Relaxed structures from a DFT study of interstitial H near the interface of HfO2/SiO2 on Si0.75Ge0.25(001) strained to Si

They can include metastable forms and reference structures, such as a clean host or a free molecule. Learned potentials proposed many of the starting structures, and made any amorphous part.

A periodic cell (Ge22H5Hf33O130Si100, net moment 1 μB), relaxed in r2SCAN:
290
Lattice="10.8885 0 0 0 10.8885 0 1.0626 -0.3853 38.1647" pbc="T T T"
O 2.506 8.294 0.043
O 2.789 2.755 0.098
Si 1.968 6.754 0.135
O 8.251 8.16 0.144
Si 1.539 1.741 0.344
Si 4.03 3.811 0.253
H 0.492 6.714 0.322
Si 3.79 9.287 0.305
Si 9.431 9.277 0.252
Si 7.159 6.986 0.392
Si 7.456 1.808 0.503
Si 9.079 3.592 0.507
Ge 2.744 0.066 1.594
Ge 5.464 8.154 1.57
Si 8.449 0.057 1.658
Si 5.632 2.748 1.65
Si 3.033 5.441 1.682
Ge 10.884 2.746 1.77
Ge 8.236 5.41 1.764
Si 10.868 8.343 1.855
Ge 6.908 9.601 2.943
Si 4.224 1.373 2.979
Ge 1.47 4.197 3.024
Si 4.261 6.808 3.12
Si 9.665 6.792 3.096
Si 1.463 9.603 3.104
Si 9.699 1.3 3.205
Si 6.851 4.101 3.163
Si 5.542 0.031 4.396
Ge 2.85 2.736 4.395
Si 2.851 8.203 4.412
Ge 8.249 8.174 4.416
Si 8.282 2.724 4.456
Si 0.128 5.498 4.483
Si 5.571 5.481 4.539
Si 0.179 0.012 4.566
Si 6.908 1.368 5.771
Si 4.182 4.112 5.809
Si 9.661 4.099 5.828
Si 1.496 6.856 5.788
Si 9.646 9.531 5.805
Si 4.217 9.553 5.811
Si 1.514 1.407 5.883
Si 6.927 6.835 5.893
Ge 8.281 0.018 7.176
Si 2.896 0.052 7.206
Ge 5.542 2.721 7.163
Si 11.024 2.762 7.226
Ge 2.837 5.49 7.195
Si 8.332 5.482 7.208
Si 5.566 8.206 7.228
Ge 10.989 8.156 7.191
Si 4.23 1.38 8.617
Si 9.665 1.38 8.567
Si 1.477 4.129 8.598
Ge 6.927 4.121 8.569
Si 4.234 6.826 8.593
Si 9.654 6.809 8.63
Si 6.939 9.547 8.601
Ge 1.494 9.571 8.569
Si 10.97 0.009 9.942
Si 2.887 2.805 9.932
Si 5.626 0.041 9.97
Ge 8.289 2.71 9.984
Si 5.566 5.474 9.975
Si 11.03 5.469 9.991
Ge 2.884 8.185 9.993
Si 8.297 8.195 9.975
Si 1.493 1.402 11.157
Si 9.639 4.122 11.315
Si 6.924 6.836 11.316
Si 4.308 9.569 11.316
Si 6.939 1.353 11.433
Si 4.249 4.12 11.39
Si 1.494 6.821 11.371
Si 9.633 9.553 11.385
Ge 2.897 0.115 12.535
Ge 11.001 2.667 12.57
Si 2.918 5.543 12.733
Ge 8.274 5.484 12.721
Si 11.034 8.197 12.719
Si 8.279 -0.014 12.831
Si 5.602 2.741 12.795
Ge 5.625 8.2 12.775
Ge 1.511 4.075 13.911
Si 1.592 9.607 13.909
Si 4.233 1.331 14.101
Si 9.721 1.323 14.093
Si 9.688 6.854 14.104
Si 6.932 4.107 14.19
Si 4.186 6.913 14.212
Ge 6.981 9.529 14.379
Si 0.5 0.188 15.337
Si 2.595 2.508 15.254
Si 8.667 2.975 15.341
Si 10.87 5.22 15.255
Si 3.21 8.769 15.374
Si 5 10.421 15.429
Si 5.792 5.764 15.473
Si 8.204 7.837 15.652
O 1.517 1.393 15.781
O 9.768 4.111 15.825
O 7.011 6.759 15.918
H 0.757 5.834 16.353
O 3.054 3.312 16.589
O 8.14 2.192 16.677
O 11.148 10.252 16.743
H 5.232 -0.034 16.837
O 2.427 8.638 16.843
O 5.074 5.409 16.894
O 8.864 8.071 17.143
Si 1.239 9.359 17.703
Si 2.582 3.375 18.134
O 6.454 3.554 18.07
Si 7.838 2.717 18.176
O 1.052 3.961 18.233
O 10.01 5.9 18.171
Si 5.292 4.655 18.297
Si 9.758 7.488 18.375
O 11.186 8.246 18.404
O 2.686 1.891 18.741
O 9.212 3.458 18.666
O 3.808 4.216 18.819
Si 10.49 4.479 18.811
O 1.945 10.254 18.853
O 7.432 1.497 19.13
O 5.938 5.587 19.455
Si 2.069 0.75 19.687
O 8.976 7.724 19.805
O 0.575 1.284 20.055
O 6.68 10.057 20.138
Si 7.54 0.535 20.408
O 10.736 4.727 20.379
O 9.138 0.251 20.578
O 2.939 0.559 21.031
Si 6.405 5.186 20.958
Si 10.394 1.025 21.21
O 7.849 4.525 21.217
Si 9.206 7.982 21.391
Hf 6.019 8.787 21.471
O 5.308 4.145 21.584
O 6.411 6.654 21.669
O 10.388 8.937 21.728
O 7.095 1.196 21.805
O 3.271 5.744 21.806
Hf 9.729 4.451 21.985
O 4.167 8.217 22.027
O 10.037 2.406 22.059
O 9.34 6.57 22.242
O 7.875 8.569 22.229
O 2.877 3.125 22.315
Si 3.91 4.352 22.335
O 1.568 7.682 22.297
O 11.04 0.263 22.489
Si 3.032 7.171 22.515
O 5.399 10.271 22.728
Hf 3.177 1.015 22.939
O 11.315 4.799 23.291
Hf 0.711 9.219 23.271
O 2.601 9.939 23.439
Hf 7.605 6.627 23.494
Hf 6.6 0.832 23.69
O 4.929 1.948 23.74
O 1.61 1.791 23.873
O 3.862 4.59 23.991
O 6.496 4.99 23.956
Hf 10.455 1.518 24.112
O 8.884 4.849 24.105
O 8.431 1.964 24.159
O 3.368 7.194 24.189
O 5.901 7.602 24.191
Hf 1.87 3.807 24.311
Hf 4.457 9.179 24.276
O 11.489 7.811 24.806
Hf 10.46 6.014 24.879
O 8.766 7.441 24.937
O 10.662 10.579 24.885
O 6.25 10.125 25.038
Hf 5.066 5.903 25.119
O 3.746 0.314 25.202
Hf 7.529 3.59 25.157
O 11.027 3.057 25.401
O 1.41 5.461 25.609
O 6.608 1.649 25.7
Hf 4.572 2.178 25.874
O 2.745 2.989 26.033
O 5.616 3.992 26.068
Hf 2.18 7.3 26.152
O 3.743 8.751 26.179
O 6.743 6.24 26.455
O 3.789 6.008 26.64
O 8.634 9.752 26.673
O 9.825 5.975 26.756
Hf 6.846 -0.265 26.902
Hf 8.335 7.565 26.927
Hf 10.553 10.397 26.94
O 1.487 0.754 26.987
O 8.032 3.728 27.049
O 1.309 9.096 27.017
Hf 3.048 10.451 27.05
O 9.96 1.433 27.176
Hf 0.969 2.692 27.292
O 4.727 0.858 27.497
O 6.532 8.78 27.682
Hf 6.55 4.888 28.028
O 1.976 6.878 28.214
O 10.006 7.922 28.171
O 7.31 1.111 28.332
O 10.428 3.892 28.346
O 2.282 3.758 28.448
Hf 8.918 2.472 28.525
O 4.948 3.63 28.578
Hf 3.415 5.444 28.609
O 8.055 6.15 28.691
Hf 9.99 5.833 28.9
O 5.266 6.355 28.975
O 2.79 9.707 29.012
O 10.652 10.311 29.024
Hf 0.863 8.487 29.131
Hf 5.65 1.86 29.347
O 0.96 1.835 29.486
O 7.335 3.44 29.548
Hf 5.838 8.287 29.515
O 5.469 10.451 29.783
O 3.779 1.477 30.031
Hf 2.4 2.932 30.325
O 11.103 6.911 30.266
O 9.314 1.85 30.422
O 2.963 5.075 30.492
O 7.458 8.186 30.5
Hf 3.666 10.341 30.641
Hf 10.939 0.463 30.737
O 9.567 4.641 30.873
O 4.45 8.433 30.976
O 0.938 9.338 31.042
O 5.891 2.485 31.391
Hf 7.969 3.208 31.542
O 1.989 0.836 31.739
O 1.088 3.673 31.758
Si 10.608 4.477 32.088
Si 7.769 8.396 32.071
O 3.536 3.353 32.195
O 7.141 4.9 32.222
Hf 11.218 7.847 32.312
O 9.929 0.073 32.442
O 2.446 7.188 32.355
O 9.226 7.851 32.381
O 7.503 9.942 32.436
Hf 2.539 5.163 32.538
Si 4.865 2.588 32.665
O 7.845 1.68 32.788
O 11.266 5.786 32.757
O 3.28 9.815 32.794
O 6.551 7.576 32.87
O 4.301 1.103 33.037
O 4.796 5.917 33.045
Hf 4.134 7.92 33.025
Si 8.449 0.221 33.075
Si 2.798 0.443 33.121
O 9.8 3.546 33.187
Si 6.44 5.923 33.221
O 5.451 3.309 34.009
O 11.331 8.615 34.139
O 1.971 0.718 34.447
O 2.503 5.158 34.483
O 7.27 5.853 34.627
O 8.29 0.015 34.697
Si 10.013 3.373 34.849
O 3.529 7.609 34.886
O 11.537 2.826 35.189
O 8.817 2.45 35.389
O 9.684 4.846 35.406
O 9.419 7.379 35.445
O 3.506 2.489 35.486
Si 5.131 2.75 35.529
Si 2.632 6.394 35.506
O 6.208 1.512 35.616
Si 1.978 1.899 35.572
Si 8.564 6.015 35.611
Si 10.922 8.033 35.585
Si 7.819 1.196 35.697
O 1.151 6.908 35.958
O 5.48 3.692 36.817
O 3.327 5.75 36.825
O 10.926 9.105 36.839
O 1.845 1.222 37.038
O 7.908 5.942 37.095
O 8.104 0.761 37.218
H 5.388 9.373 37.165
H 10.651 3.635 37.353

A periodic cell (Ge22H5Hf33O130Si100, charge +1), relaxed in r2SCAN:
290
Lattice="10.8885 0 0 0 10.8885 0 1.0626 -0.3853 38.1647" pbc="T T T"
Si 4.191 3.683 0.108
O 8.257 8.188 0.126
O 2.767 2.944 0.165
Si 9.438 9.306 0.178
Si 1.58 1.811 0.347
Si 1.927 7.153 0.277
Si 4.045 9.446 0.275
Si 7.179 7.007 0.384
Si 7.505 1.816 0.468
Si 9.116 3.612 0.469
H 3.901 5.116 0.763
Ge 2.818 0.117 1.545
Si 0.188 8.2 1.507
Si 8.499 0.079 1.635
Ge 5.561 8.221 1.615
Si 5.701 2.749 1.666
Ge 8.287 5.432 1.725
Ge 10.905 2.777 1.764
Si 2.854 5.756 1.884
Si 4.268 1.393 2.976
Si 9.784 6.823 2.971
Si 1.489 9.583 2.967
Ge 7 9.642 2.969
Ge 1.498 4.188 3.05
Si 6.902 4.156 3.144
Si 9.729 1.327 3.189
Si 4.344 6.929 3.195
Si 5.604 0.066 4.393
Ge 2.928 2.764 4.4
Si 8.315 2.755 4.44
Ge 8.381 8.194 4.359
Si 2.867 8.29 4.415
Si 0.231 -0.001 4.482
Si 5.631 5.513 4.545
Si 0.17 5.554 4.463
Si 1.562 1.399 5.828
Si 6.955 1.405 5.771
Si 4.239 4.149 5.816
Si 9.705 4.13 5.801
Si 1.544 6.898 5.778
Si 7.026 6.872 5.846
Si 4.268 9.605 5.808
Si 9.719 9.556 5.787
Ge 8.337 0.039 7.151
Si 2.942 0.088 7.199
Ge 5.593 2.752 7.167
Si 11.073 2.769 7.178
Ge 2.883 5.524 7.184
Si 8.387 5.51 7.194
Si 5.635 8.231 7.188
Ge 11.042 8.187 7.192
Si 9.715 1.403 8.545
Si 4.273 1.413 8.613
Si 1.52 4.141 8.565
Ge 6.98 4.153 8.562
Si 9.702 6.834 8.62
Si 4.297 6.856 8.568
Ge 1.549 9.6 8.565
Si 6.99 9.573 8.579
Si 11.015 0.035 9.93
Si 2.926 2.832 9.921
Si 5.67 0.061 9.951
Ge 8.338 2.73 9.969
Si 5.611 5.501 9.964
Si 11.073 5.48 9.968
Ge 2.941 8.207 9.977
Si 8.338 8.217 9.961
Si 1.533 1.428 11.148
Si 9.682 4.143 11.303
Si 1.541 6.835 11.345
Si 6.966 6.86 11.307
Si 4.356 9.591 11.306
Si 6.981 1.372 11.415
Si 4.288 4.145 11.378
Si 9.674 9.574 11.371
Ge 2.938 0.136 12.522
Ge 11.036 2.686 12.563
Ge 8.313 5.502 12.711
Si 2.954 5.561 12.722
Si 11.074 8.207 12.697
Si 8.314 0.002 12.817
Si 5.639 2.758 12.779
Ge 5.663 8.218 12.769
Ge 1.544 4.096 13.903
Si 1.628 9.62 13.885
Si 9.751 1.34 14.08
Si 4.268 1.352 14.092
Si 9.725 6.873 14.095
Si 6.965 4.124 14.176
Si 4.218 6.932 14.202
Ge 7.015 9.548 14.373
Si 2.621 2.522 15.246
Si 0.526 0.193 15.315
Si 8.693 2.986 15.335
Si 10.9 5.234 15.252
Si 3.236 8.786 15.365
Si 5.031 10.439 15.42
Si 5.818 5.774 15.466
Si 8.234 7.852 15.645
O 1.547 1.395 15.752
O 9.796 4.122 15.807
O 7.04 6.772 15.891
H 0.785 5.846 16.352
O 3.057 3.322 16.585
O 8.156 2.2 16.662
O 11.165 10.252 16.712
H 5.268 -0.012 16.826
O 2.443 8.646 16.822
O 5.099 5.417 16.882
O 8.881 8.081 17.137
Si 1.251 9.364 17.687
O 6.454 3.545 18.048
Si 2.581 3.386 18.132
Si 7.841 2.715 18.167
O 1.053 3.973 18.229
O 10.019 5.907 18.16
Si 5.3 4.653 18.286
Si 9.769 7.494 18.375
O 11.198 8.252 18.387
O 2.679 1.902 18.739
O 9.211 3.465 18.652
O 3.812 4.226 18.804
Si 10.488 4.486 18.811
O 1.953 10.266 18.829
O 7.439 1.49 19.116
O 5.946 5.575 19.451
Si 2.062 0.755 19.679
O 8.985 7.724 19.8
O 0.562 1.276 20.043
O 6.667 10.054 20.13
Si 7.53 0.531 20.402
O 10.721 4.728 20.38
O 9.127 0.243 20.581
O 2.929 0.556 21.022
Si 6.387 5.173 20.962
Si 10.386 1.018 21.206
O 7.83 4.513 21.227
Si 9.188 7.974 21.395
Hf 6 8.781 21.46
O 5.286 4.135 21.585
O 6.385 6.642 21.673
O 10.364 8.934 21.742
O 7.076 1.194 21.796
O 3.252 5.732 21.816
Hf 9.712 4.444 21.987
O 4.153 8.205 22.049
O 10.026 2.398 22.055
O 9.317 6.562 22.244
O 7.85 8.558 22.221
O 2.852 3.118 22.315
Si 3.89 4.34 22.342
O 1.551 7.675 22.299
O 11.043 0.26 22.483
Si 3.013 7.158 22.525
O 5.39 10.255 22.724
Hf 3.148 1.008 22.934
O 11.292 4.793 23.298
Hf 0.695 9.21 23.274
O 2.585 9.932 23.439
Hf 7.576 6.612 23.495
Hf 6.579 0.823 23.681
O 4.902 1.931 23.732
O 1.592 1.787 23.884
O 3.842 4.571 24.002
O 6.469 4.978 23.976
Hf 10.435 1.514 24.104
O 8.859 4.836 24.105
O 8.409 1.954 24.159
O 3.342 7.176 24.201
O 5.877 7.583 24.208
Hf 1.846 3.802 24.319
Hf 4.439 9.164 24.273
O 11.463 7.801 24.81
Hf 10.431 6.005 24.883
O 8.732 7.423 24.945
O 10.639 10.575 24.88
O 6.227 10.115 25.034
Hf 5.038 5.891 25.141
O 3.721 0.304 25.209
Hf 7.504 3.577 25.165
O 10.999 3.047 25.406
O 1.38 5.451 25.619
O 6.579 1.64 25.695
Hf 4.541 2.17 25.862
O 2.716 2.983 26.048
O 5.588 3.979 26.091
Hf 2.157 7.287 26.156
O 3.718 8.741 26.179
O 6.703 6.236 26.482
O 3.759 5.992 26.666
O 8.612 9.732 26.672
O 9.79 5.959 26.761
Hf 8.301 7.55 26.936
Hf 10.529 10.389 26.929
Hf 6.83 10.606 26.894
O 1.46 0.745 27
O 1.282 9.087 27.017
Hf 3.025 10.443 27.049
O 7.997 3.72 27.06
O 9.929 1.42 27.177
Hf 0.942 2.686 27.295
O 4.687 0.867 27.504
O 6.5 8.782 27.706
Hf 6.511 4.881 28.047
O 1.939 6.867 28.221
O 9.975 7.903 28.177
O 7.269 1.092 28.335
O 10.392 3.875 28.354
Hf 8.878 2.458 28.518
O 2.241 3.761 28.469
O 4.902 3.64 28.622
Hf 3.379 5.444 28.645
O 8.027 6.131 28.708
Hf 9.959 5.817 28.897
O 5.224 6.359 29.004
O 2.775 9.679 29.012
O 10.625 10.295 29.02
Hf 0.837 8.473 29.12
Hf 5.596 1.836 29.331
O 0.929 1.832 29.502
Hf 5.775 8.296 29.535
O 7.304 3.427 29.553
O 5.403 10.441 29.803
O 3.73 1.467 30.056
Hf 2.361 2.937 30.34
O 11.069 6.9 30.272
O 9.278 1.834 30.422
O 2.892 5.088 30.538
O 7.394 8.179 30.515
Hf 10.906 0.449 30.721
Hf 3.601 10.318 30.663
O 9.547 4.615 30.897
O 4.412 8.432 31.047
O 0.94 9.318 31.032
O 5.875 2.424 31.372
Hf 7.942 3.186 31.534
O 1.947 0.809 31.759
O 1.07 3.641 31.818
Si 10.59 4.46 32.109
Si 7.72 8.364 32.084
O 3.522 3.345 32.201
O 7.079 4.872 32.218
Hf 11.172 7.824 32.275
O 9.899 0.033 32.416
O 2.402 7.168 32.423
O 9.178 7.802 32.364
O 7.466 9.907 32.479
Si 4.84 2.54 32.619
Hf 2.526 5.143 32.61
O 7.833 1.66 32.802
O 11.246 5.77 32.78
O 6.507 7.541 32.894
O 3.215 9.79 32.865
O 4.256 1.078 33.044
Si 8.434 0.193 33.067
Si 2.745 0.426 33.14
O 4.73 5.894 33.093
Hf 4.068 7.911 33.099
O 9.77 3.547 33.217
Si 6.381 5.89 33.223
O 5.467 3.26 33.949
O 11.22 8.669 34.083
O 1.931 0.74 34.47
O 2.451 5.148 34.595
O 7.193 5.796 34.644
O 8.331 -0.001 34.701
Si 9.983 3.396 34.867
O 3.444 7.564 34.979
O 11.514 2.854 35.219
O 8.797 2.461 35.42
Si 5.143 2.684 35.434
O 9.635 4.867 35.433
O 9.28 7.423 35.404
O 3.516 2.485 35.48
Si 10.777 8.099 35.51
O 6.201 1.444 35.581
Si 1.965 1.934 35.568
Si 8.492 6.022 35.6
Si 2.463 6.41 35.597
Si 7.828 1.176 35.676
O 11.851 6.955 35.918
O 5.545 3.643 36.711
O 10.809 9.196 36.754
O 1.881 1.286 37.057
O 2.884 5.862 37.097
O 7.859 5.968 37.106
O 8.084 0.762 37.216
H 5.765 9.624 37.233
H 10.711 3.661 37.33
O 3.968 7.984 37.977

A periodic cell (Ge22H5Hf33O130Si100, net moment 1 μB), relaxed in r2SCAN:
290
Lattice="10.8885 0 0 0 10.8885 0 1.0626 -0.3853 38.1647" pbc="T T T"
O 2.963 2.916 0.057
Si 4.264 4.114 0.189
O 8.287 8.133 0.163
Si 9.451 9.264 0.199
Si 1.729 1.914 0.285
H 5.31 5.241 0.309
Si 1.989 7.024 0.328
Si 4.053 9.389 0.291
Si 7.171 6.96 0.372
Si 7.454 1.813 0.512
Si 9.124 3.563 0.489
Ge 2.83 0.111 1.53
Si 0.227 8.14 1.517
Si 8.487 0.053 1.644
Si 5.623 2.781 1.648
Ge 5.57 8.166 1.642
Ge 0.086 2.77 1.75
Ge 8.277 5.384 1.738
Si 3.008 5.453 1.713
Si 4.289 1.37 2.961
Ge 1.492 4.229 3.046
Si 9.778 6.79 2.959
Si 1.51 9.555 2.951
Ge 6.991 9.611 2.968
Si 6.894 4.084 3.144
Si 4.288 6.805 3.114
Si 9.765 1.306 3.154
Si 5.589 0.032 4.404
Ge 2.904 2.74 4.38
Si 8.34 2.723 4.433
Si 2.891 8.223 4.376
Ge 8.377 8.162 4.368
Si 0.242 -0.033 4.471
Si 0.139 5.515 4.487
Si 5.628 5.481 4.518
Si 1.565 1.372 5.819
Si 6.965 1.369 5.753
Si 4.239 4.113 5.789
Si 9.695 4.096 5.818
Si 7.012 6.831 5.837
Si 1.541 6.867 5.756
Si 4.26 9.548 5.794
Si 9.725 9.527 5.774
Si 2.941 0.048 7.189
Ge 8.338 0.006 7.153
Ge 5.595 2.721 7.155
Si 11.077 2.736 7.184
Ge 2.882 5.489 7.173
Si 8.372 5.477 7.201
Si 5.633 8.195 7.189
Ge 11.047 8.158 7.189
Si 9.714 1.373 8.543
Si 4.274 1.378 8.599
Si 1.523 4.112 8.564
Ge 6.968 4.121 8.563
Si 4.292 6.82 8.562
Si 9.7 6.805 8.613
Si 6.988 9.539 8.575
Ge 1.547 9.572 8.562
Si 5.67 0.032 9.95
Si 11.013 0.005 9.935
Si 2.929 2.799 9.919
Ge 8.334 2.701 9.972
Si 5.603 5.469 9.971
Si 11.073 5.452 9.967
Ge 2.939 8.177 9.977
Si 8.338 8.188 9.963
Si 1.533 1.4 11.148
Si 9.68 4.116 11.301
Si 1.538 6.808 11.346
Si 6.963 6.831 11.305
Si 4.353 9.564 11.303
Si 6.978 1.343 11.416
Si 4.284 4.114 11.382
Si 9.671 9.546 11.373
Ge 2.936 0.107 12.528
Ge 11.036 2.661 12.567
Si 2.951 5.534 12.726
Ge 8.31 5.474 12.715
Si 11.072 8.181 12.702
Si 8.312 -0.024 12.821
Si 5.638 2.731 12.785
Ge 5.661 8.192 12.77
Ge 1.539 4.072 13.909
Si 1.624 9.595 13.893
Si 4.265 1.328 14.097
Si 9.748 1.318 14.084
Si 9.721 6.847 14.098
Si 6.962 4.1 14.183
Si 4.214 6.91 14.204
Ge 7.012 9.523 14.373
Si 0.523 0.172 15.322
Si 2.618 2.5 15.253
Si 8.69 2.964 15.343
Si 10.896 5.211 15.258
Si 3.234 8.766 15.373
Si 5.03 10.417 15.425
Si 5.815 5.755 15.47
Si 8.231 7.829 15.648
O 1.546 1.373 15.763
O 9.794 4.099 15.819
O 7.04 6.747 15.904
H 0.779 5.823 16.36
O 3.053 3.3 16.595
O 8.156 2.182 16.675
O 11.164 10.236 16.723
H 5.268 -0.04 16.833
O 2.447 8.636 16.838
O 5.089 5.406 16.887
O 8.88 8.067 17.14
Si 1.251 9.352 17.698
O 6.459 3.547 18.049
Si 2.578 3.37 18.141
Si 7.84 2.708 18.175
O 1.052 3.963 18.242
O 10.014 5.895 18.17
Si 5.298 4.646 18.291
Si 9.767 7.484 18.38
O 11.198 8.237 18.396
O 9.211 3.453 18.663
O 2.672 1.889 18.753
O 3.811 4.211 18.811
Si 10.487 4.476 18.823
O 1.944 10.255 18.846
O 7.424 1.492 19.13
O 5.938 5.571 19.456
Si 2.054 0.745 19.696
O 8.981 7.724 19.803
O 11.442 1.268 20.057
O 6.655 10.056 20.143
Si 7.517 0.533 20.416
O 10.718 4.724 20.39
O 9.115 0.249 20.592
O 2.918 0.553 21.04
Si 6.382 5.179 20.969
Si 10.374 1.021 21.22
O 7.825 4.516 21.23
Si 9.184 7.979 21.397
Hf 5.989 8.788 21.48
O 5.278 4.144 21.593
O 6.383 6.65 21.673
O 10.361 8.938 21.741
O 7.064 1.197 21.807
O 3.243 5.739 21.821
Hf 9.705 4.449 22
O 4.138 8.212 22.031
O 10.018 2.405 22.063
O 9.311 6.567 22.245
O 7.849 8.565 22.226
O 2.848 3.122 22.323
O 1.54 7.678 22.309
Si 3.882 4.348 22.35
O 11.024 0.263 22.499
Si 3.004 7.168 22.527
O 5.375 10.266 22.737
Hf 3.144 1.014 22.953
O 11.286 4.8 23.304
Hf 0.684 9.216 23.285
O 2.574 9.935 23.447
Hf 7.574 6.626 23.502
Hf 6.571 0.832 23.698
O 4.897 1.944 23.743
O 1.581 1.794 23.888
O 3.832 4.584 24.007
O 6.463 4.994 23.973
Hf 10.426 1.519 24.125
O 8.853 4.847 24.109
O 8.401 1.962 24.164
O 3.34 7.192 24.202
O 5.87 7.602 24.199
Hf 1.838 3.809 24.33
Hf 4.427 9.179 24.289
O 11.456 7.809 24.819
Hf 10.424 6.014 24.895
O 8.728 7.437 24.95
O 10.631 10.578 24.892
O 6.216 10.128 25.047
Hf 5.032 5.905 25.142
O 3.71 0.315 25.209
Hf 7.493 3.589 25.168
O 10.994 3.057 25.414
O 1.376 5.461 25.624
O 6.574 1.652 25.703
Hf 4.535 2.18 25.877
O 2.71 2.99 26.052
O 5.579 3.992 26.082
Hf 2.151 7.297 26.169
O 3.71 8.754 26.19
O 6.697 6.25 26.476
O 3.755 6.005 26.665
O 8.597 9.748 26.68
O 9.785 5.974 26.768
Hf 6.812 -0.269 26.914
Hf 8.294 7.566 26.946
Hf 10.515 10.398 26.948
O 1.45 0.755 27.002
O 1.276 9.099 27.025
O 7.992 3.739 27.056
Hf 3.012 10.453 27.066
O 9.918 1.431 27.178
Hf 0.934 2.695 27.314
O 4.686 0.866 27.502
O 6.488 8.792 27.71
Hf 6.506 4.896 28.05
O 1.942 6.885 28.227
O 9.969 7.924 28.178
O 7.264 1.109 28.341
O 10.384 3.892 28.351
Hf 8.872 2.474 28.527
O 2.237 3.773 28.47
O 4.899 3.651 28.605
Hf 3.377 5.453 28.653
O 8.018 6.156 28.705
Hf 9.951 5.831 28.911
O 5.223 6.369 29.005
O 2.764 9.704 29.026
O 10.615 10.313 29.028
Hf 0.829 8.489 29.134
Hf 5.591 1.856 29.347
O 0.915 1.848 29.497
O 7.298 3.449 29.546
Hf 5.768 8.31 29.548
O 5.406 10.463 29.808
O 3.718 1.484 30.037
Hf 2.349 2.949 30.349
O 11.068 6.913 30.268
O 9.271 1.858 30.422
O 2.892 5.095 30.534
O 7.393 8.208 30.515
Hf 10.894 0.467 30.739
Hf 3.606 10.344 30.679
O 9.54 4.645 30.878
O 4.402 8.452 31.043
O 0.91 9.336 31.04
O 5.854 2.457 31.365
Hf 7.926 3.213 31.543
O 1.932 0.828 31.753
O 1.052 3.659 31.809
Si 10.574 4.481 32.1
Si 7.712 8.387 32.09
O 3.503 3.351 32.202
O 7.057 4.907 32.177
Hf 11.167 7.845 32.298
O 9.877 0.072 32.429
O 2.393 7.182 32.418
O 9.173 7.823 32.357
O 7.46 9.927 32.488
Si 4.829 2.556 32.636
Hf 2.517 5.154 32.62
O 7.802 1.68 32.782
O 11.231 5.787 32.773
O 6.489 7.565 32.88
O 3.19 9.801 32.853
O 4.248 1.071 32.992
Si 8.409 0.225 33.086
Si 2.731 0.44 33.142
O 4.719 5.914 33.084
Hf 4.054 7.925 33.114
O 9.738 3.562 33.189
Si 6.372 5.909 33.209
O 5.461 3.275 33.945
O 11.227 8.724 34.078
O 1.916 0.748 34.467
O 2.434 5.179 34.582
O 7.219 5.818 34.598
O 8.283 0.053 34.712
Si 9.972 3.415 34.853
O 3.435 7.58 34.98
O 11.5 2.867 35.18
O 9.284 7.468 35.338
O 3.487 2.531 35.392
O 8.778 2.501 35.41
O 9.662 4.906 35.38
Si 5.116 2.779 35.482
Si 10.774 8.137 35.504
O 6.18 1.527 35.623
Si 1.964 1.965 35.555
Si 8.517 6.058 35.555
Si 2.449 6.427 35.608
Si 7.792 1.231 35.707
O 11.835 6.979 35.883
O 5.456 3.81 36.659
O 10.796 9.195 36.772
O 7.911 6.019 37.048
O 1.911 1.345 37.05
O 2.838 5.851 37.083
O 8.092 0.785 37.224
H 5.754 9.543 37.227
H 10.665 3.618 37.328
O 4 7.889 38.033
